Relaxed structures from a DFT study of the aqueous equilibrium [WO2F(OH)(H2O)2] ⇌ [WO2F(OH)2(H2O)]⁻ + H⁺

They can include metastable forms and fragments. Learned potentials proposed many of the starting structures.

A dissolved species (1 F, 5 H, 5 O and 1 W atoms, singlet), relaxed in B3LYP-D4 in a continuum of water:
12
pbc="F F F"
W 0.988 0.335 0.259
F 0.805 -1.182 1.445
O 1.635 1.482 1.381
O 0.193 1.585 -0.961
O -1.135 0.527 1.177
O 2.362 -0.228 -0.632
O -0.266 -1.133 -1.081
H -1.2 -1.248 -0.838
H -0.133 1.249 -1.812
H -1.829 0.897 0.607
H -1.519 -0.255 1.608
H 0.101 -2.031 -1.154

A dissolved species (1 F, 5 H, 5 O and 1 W atoms, singlet), relaxed in B3LYP-D4 in a continuum of water:
12
pbc="F F F"
W -0.02 0.407 -1.008
F 1.731 1.106 -0.583
O 0.436 -0.593 -2.349
O -1.672 -0.398 -0.448
O -0.706 1.821 -1.732
O 0.912 -1.284 0.333
O -0.205 1.299 1.12
H -1.664 -1.301 -0.093
H 0.628 -2.187 0.114
H 0.782 -1.193 1.292
H 0.611 1.451 1.626
H -0.832 0.871 1.728

A dissolved species with 12 outer waters (1 F, 29 H, 17 O and 1 W atoms, singlet), relaxed in B3LYP-D4 in a continuum of water:
48
pbc="F F F"
W 1.302 0.105 0.111
F 1.143 -1.566 1.072
O 1.869 1.095 1.414
O 0.631 1.542 -1.051
O -0.793 0.292 1.009
O 2.74 -0.265 -0.78
O 0.126 -1.187 -1.354
H 0.318 -0.992 -2.323
H -0.281 1.45 -1.37
H -1.056 1.241 1.21
H -1.524 -0.117 0.474
H -0.862 -1.181 -1.236
O 1.973 1.698 -3.466
H 1.55 1.758 -2.578
H 1.616 2.448 -3.966
O -1.698 -5.126 -1.52
H -0.796 -4.718 -1.497
H -2.033 -4.946 -2.411
O 0.765 -0.724 -3.872
H 1.192 0.17 -3.857
H 0.003 -0.636 -4.464
O 0.746 -3.925 -1.239
H 1.383 -4.082 -1.952
H 0.58 -2.955 -1.258
O 0.599 3.979 0.164
H 0.341 4.665 -0.471
H 0.673 3.144 -0.361
O -2.43 -1.083 -0.603
H -3.18 -0.758 -1.123
H -2.68 -1.988 -0.246
O -2.85 -3.496 0.406
H -2.135 -3.471 1.089
H -2.506 -4.109 -0.287
O -1.375 2.785 1.667
H -2.254 3.079 1.383
H -0.736 3.338 1.155
O -1.364 -0.886 3.514
H -2.301 -0.702 3.679
H -1.158 -0.413 2.678
O 2.625 3.396 4.003
H 2.619 4.162 4.595
H 2.764 3.776 3.103
O 3.013 4.355 1.434
H 2.154 4.275 0.953
H 3.23 5.298 1.406
O -0.802 -3.286 2.242
H -0.065 -2.917 1.724
H -1.075 -2.519 2.8

A dissolved species with 12 outer waters (1 F, 29 H, 17 O and 1 W atoms, singlet), relaxed in B3LYP-D4 in a continuum of water:
48
pbc="F F F"
W 1.098 0.651 0.777
F 1.104 -0.718 2.134
O 1.753 1.913 1.805
O 0.252 1.712 -0.576
O -0.957 0.997 1.839
O 2.474 0.135 -0.148
O -0.158 -0.948 -0.103
H -0.41 -0.814 -1.062
H -0.736 1.754 -0.638
H -0.87 1.792 2.431
H -1.661 1.214 1.174
H -0.947 -1.376 0.354
O 2.088 -0.988 -2.777
H 2.403 -0.233 -3.332
H 2.265 -0.697 -1.86
O -3.248 -0.886 -1.304
H -2.529 -1.049 -1.94
H -2.999 -1.428 -0.52
O -2.222 -2.21 0.918
H -1.865 -3.133 0.933
H -2.294 -1.906 1.855
O -2.12 -1.027 3.376
H -2.951 -0.691 3.744
H -1.706 -0.255 2.928
O -0.966 -4.639 0.807
H -0.143 -4.299 0.378
H -1.35 -5.259 0.168
O -2.441 1.516 -0.342
H -3.114 2.204 -0.452
H -2.814 0.678 -0.729
O 1.267 -3.391 -0.234
H 1.474 -3.568 -1.165
H 0.875 -2.491 -0.233
O -0.597 -0.721 -2.714
H 0.383 -0.847 -2.854
H -0.764 0.2 -2.967
O 1.74 3.039 -2.468
H 1.175 2.577 -1.804
H 1.159 3.696 -2.879
O -0.228 3.066 3.399
H 0.629 2.905 2.949
H -0.509 3.945 3.103
O 3.868 1.43 3.593
H 3.127 1.625 2.981
H 3.748 2.053 4.325
O 2.865 1.239 -4.194
H 2.419 1.307 -5.052
H 2.433 1.924 -3.623

A dissolved species (1 F, 2 H, 4 O and 1 W atoms, charge -1, singlet), relaxed in B3LYP-D4 in a continuum of water:
8
pbc="F F F"
W 0.111 0.174 -0.377
F -0.547 -0.943 1.168
O -0.287 -0.785 -1.773
O 0.877 1.623 -0.979
O -1.521 1.134 0.098
O 1.798 -0.538 0.303
H -2.133 0.633 0.66
H 1.702 -1.298 0.898

A dissolved species (1 F, 3 O and 1 W atoms, charge -1, singlet), relaxed in B3LYP-D4 in a continuum of water:
5
pbc="F F F"
W 0.004 0.001 -0.013
F -0.51 -0.157 1.819
O -1.07 -0.941 -1.034
O 1.644 -0.581 -0.247
O -0.069 1.678 -0.525

A dissolved species (1 F, 4 H, 5 O and 1 W atoms, charge -1, singlet), relaxed in B3LYP-D4 in a continuum of water:
11
pbc="F F F"
W 0.211 0.128 0.384
F -0.326 -0.931 -1.299
O 1.96 0.179 -0.446
O 0.691 0.813 1.9
O 0.41 -1.696 1.072
O -1.704 0.156 0.729
O -0.115 1.764 -0.691
H 2.022 -0.036 -1.39
H 0.175 -2.392 0.439
H -1.029 2.084 -0.692
H -2.295 -0.07 -0.006

A dissolved species (1 F, 2 H, 4 O and 1 W atoms, charge -1, singlet), relaxed in B3LYP-D4 in a continuum of water:
8
pbc="F F F"
W 0.229 -0.401 -0.209
F 2.088 0.184 0.103
O 0.374 -1.747 0.895
O 0.559 -0.9 -1.849
O -1.694 -0.369 -0.428
O -0.066 1.458 0.429
H -2.237 -0.125 0.339
H 0.747 1.901 0.718

A dissolved species (1 F, 4 H, 5 O and 1 W atoms, charge -1, singlet), relaxed in B3LYP-D4 in a continuum of water:
11
pbc="F F F"
W -0.538 -0.232 -0.674
F 0.27 -1.446 0.749
O -0.913 1.226 -1.566
O -1.78 0.157 0.795
O -1.4 -1.482 -1.532
O 1.266 -0.419 -1.425
O 0.779 1.334 0.725
H 1.723 1.108 0.735
H -1.716 -0.452 1.546
H 0.505 1.317 1.656
H 1.804 -1.11 -1.009

A dissolved species (1 F, 2 H, 4 O and 1 W atoms, charge -1, singlet), relaxed in B3LYP-D4 in a continuum of water:
8
pbc="F F F"
W 0.026 0.562 0.616
F 0.27 1.826 2.038
O -0.826 1.608 -0.534
O 1.727 0.201 0.281
O -0.909 -0.657 1.501
O -0.355 -0.969 -1.094
H -0.01 -1.853 -0.88
H 0.079 -0.72 -1.928

A dissolved species (1 F, 4 H, 5 O and 1 W atoms, charge -1, singlet), relaxed in B3LYP-D4 in a continuum of water:
11
pbc="F F F"
W -0.536 -0.023 -0.713
F -0.061 -1.562 0.535
O -0.571 1.599 -1.369
O -1.812 0.353 0.729
O -1.528 -0.945 -1.812
O 1.262 -0.424 -1.394
O 0.898 1.045 1.007
H 1.838 0.908 0.805
H -1.91 -0.36 1.378
H 0.773 0.653 1.886
H 1.647 -1.245 -1.051

A dissolved species (1 F, 2 H, 4 O and 1 W atoms, charge -1, singlet), relaxed in B3LYP-D4 in a continuum of water:
8
pbc="F F F"
W -0.406 -0.401 0.193
F 0.205 -2.242 0.492
O 1.465 -0.337 -0.474
O -0.788 -0.141 1.878
O -1.819 -0.888 -0.709
O -0.501 1.444 -0.411
H 1.709 0.485 -0.925
H 0.135 2.079 -0.044

A dissolved species with 12 outer waters (1 F, 28 H, 17 O and 1 W atoms, charge -1, singlet), relaxed in B3LYP-D4 in a continuum of water:
47
pbc="F F F"
W -0.028 -0.172 -0.78
F 1.195 -1.702 0.079
O -0.874 1.318 -1.107
O -1.387 -1.02 0.307
O -0.26 -1.099 -2.25
O 1.739 0.575 -1.155
O 0.416 0.718 1.327
H 0.732 1.656 1.378
H -1.205 -1.622 1.075
H 0.914 0.173 1.975
H 2.546 0.035 -0.998
O -3.046 0.939 1.347
H -2.461 0.228 0.99
H -3.365 0.593 2.194
O 3.77 -1.274 -0.648
H 4.324 -1.061 0.118
H 2.971 -1.696 -0.272
O 0.181 -4.181 0.305
H 0.677 -3.339 0.19
H 0.853 -4.876 0.373
O -1.133 -3.747 -2.142
H -0.719 -4.021 -1.295
H -0.863 -2.806 -2.234
O 0.012 -5.142 -4.214
H -0.412 -4.652 -3.466
H -0.634 -5.823 -4.456
O 1.524 -1.352 2.742
H 2.368 -1.451 3.208
H 1.679 -1.658 1.825
O -1.851 3.425 1.694
H -0.884 3.376 1.53
H -2.197 2.511 1.565
O -0.958 -2.712 2.409
H -0.147 -2.312 2.781
H -0.62 -3.429 1.831
O 0.934 3.354 1.265
H 1.538 3.782 1.89
H 1.349 3.446 0.365
O -2.914 5.011 -0.24
H -2.534 5.893 -0.115
H -2.528 4.459 0.491
O 1.934 3.269 -1.237
H 2.863 3.526 -1.331
H 1.935 2.277 -1.264
O -1.786 3.623 -2.405
H -1.463 2.809 -1.965
H -2.182 4.15 -1.676

A dissolved species with 12 outer waters (1 F, 28 H, 17 O and 1 W atoms, charge -1, singlet), relaxed in B3LYP-D4 in a continuum of water:
47
pbc="F F F"
W -0.829 -0.273 -1.393
F -0.79 -2.13 -0.508
O -0.505 1.414 -1.827
O -1.803 0.163 0.227
O -2.181 -0.678 -2.439
O 0.613 -1.02 -2.412
O 0.924 -0.054 0.231
H 1.84 -0.049 -0.143
H -1.828 -0.441 1.019
H 0.857 0.797 0.738
H 1.332 -1.616 -2.076
O 0.864 -1.726 2.45
H 1.398 -1.351 3.167
H 0.957 -1.101 1.692
O 0.799 2.254 1.663
H -0.175 2.468 1.634
H 1.03 2.162 2.6
O -3.297 -3.429 1.138
H -3.602 -3.018 0.292
H -4.11 -3.674 1.605
O -1.807 2.715 1.193
H -1.608 3.277 0.409
H -1.896 1.802 0.82
O -1.926 -1.396 2.418
H -0.979 -1.631 2.531
H -2.367 -2.188 2.028
O -4.142 -2.244 -1.213
H -4.436 -2.89 -1.873
H -3.454 -1.709 -1.672
O 2.168 2.242 -2.113
H 1.242 1.912 -2.091
H 2.16 2.965 -1.447
O 3.419 0.186 -0.874
H 3.062 0.968 -1.377
H 4.067 0.544 -0.249
O -0.881 4.034 -1.112
H 0.017 4.256 -0.789
H -0.772 3.123 -1.471
O 2.722 -2.472 -1.51
H 2.304 -2.906 -0.728
H 3.124 -1.642 -1.181
O 1.171 -3.671 0.442
H 1.277 -3.206 1.295
H 0.401 -3.198 0.048
O 1.77 4.111 -0.087
H 1.537 3.513 0.665
H 2.333 4.808 0.279

A dissolved species with 12 outer waters (1 F, 26 H, 16 O and 1 W atoms, charge -1, singlet), relaxed in B3LYP-D4 in a continuum of water:
44
pbc="F F F"
W -1.069 -0.631 -1.125
F -2.17 -0.991 0.619
O -1.857 -1.898 -2.037
O 0.048 0.076 -2.268
O -2.434 0.773 -1.322
O 0.234 -1.684 -0.156
H -3.276 0.647 -0.831
H -0.03 -2.29 0.587
O 2.915 3.939 -2.615
H 2.021 3.52 -2.676
H 2.972 4.504 -3.399
O -0.155 1.03 0.374
H -0.57 1.909 0.214
H -0.334 0.794 1.325
O 0.42 2.798 -2.798
H -0.196 3.134 -2.114
H 0.387 1.825 -2.669
O -0.987 -2.482 -4.62
H -1.393 -3.33 -4.85
H -1.31 -2.295 -3.71
O -4.607 0.088 0.33
H -4.799 0.759 1.003
H -3.836 -0.409 0.68
O 2.916 -1.197 0.007
H 1.958 -1.423 -0.085
H 2.918 -0.213 -0.044
O -0.234 -3.382 1.891
H -1.17 -3.492 2.115
H 0.15 -2.86 2.637
O 2.537 1.546 -0.066
H 2.884 2.026 0.7
H 1.578 1.418 0.124
O 0.97 -1.731 3.713
H 1.904 -1.671 3.371
H 1.039 -1.938 4.657
O 3.436 -1.567 2.636
H 3.922 -2.4 2.728
H 3.275 -1.466 1.657
O -0.895 0.091 2.776
H -1.469 -0.466 2.213
H -0.221 -0.525 3.145
O -1.436 3.194 -0.731
H -1.984 2.415 -1.008
H -2.051 3.855 -0.381

A dissolved species with 12 outer waters (1 F, 26 H, 16 O and 1 W atoms, charge -1, singlet), relaxed in B3LYP-D4 in a continuum of water:
44
pbc="F F F"
W 0.639 -0.146 -0.69
F 0.175 -0.79 1.127
O -0.027 -1.197 -1.926
O 1.467 1.163 -1.518
O -0.898 0.968 -0.274
O 2.284 -1.035 -0.202
H -1.591 0.585 0.327
H 2.281 -1.723 0.524
O -1.768 0.274 -3.657
H -2.583 0.408 -3.149
H -1.211 -0.293 -3.082
O -2.384 -2.806 1.155
H -3.153 -3.334 1.42
H -2.297 -2.944 0.174
O 2.405 -2.795 1.828
H 2.51 -2.123 2.542
H 1.51 -3.183 1.968
O 2.264 3.13 0.353
H 1.334 3.389 0.558
H 2.138 2.528 -0.41
O 3.512 0.905 1.529
H 3.053 1.737 1.273
H 3.212 0.257 0.858
O -1.991 -3.097 -1.506
H -1.296 -2.424 -1.689
H -2.752 -2.82 -2.039
O -0.095 -3.935 2.265
H -0.904 -3.538 1.861
H -0.117 -4.867 2.001
O -2.839 -0.08 1.312
H -2.726 -1.062 1.282
H -3.719 0.084 0.941
O 2.693 -0.672 3.615
H 3.424 -0.74 4.247
H 2.995 -0.014 2.94
O -0.919 4.698 -1.986
H -0.684 3.912 -2.544
H -1.861 4.854 -2.154
O -0.088 2.524 -3.43
H 0.544 2.118 -2.8
H -0.754 1.811 -3.564
O -0.476 3.58 0.533
H -0.654 4.054 -0.313
H -0.652 2.638 0.302
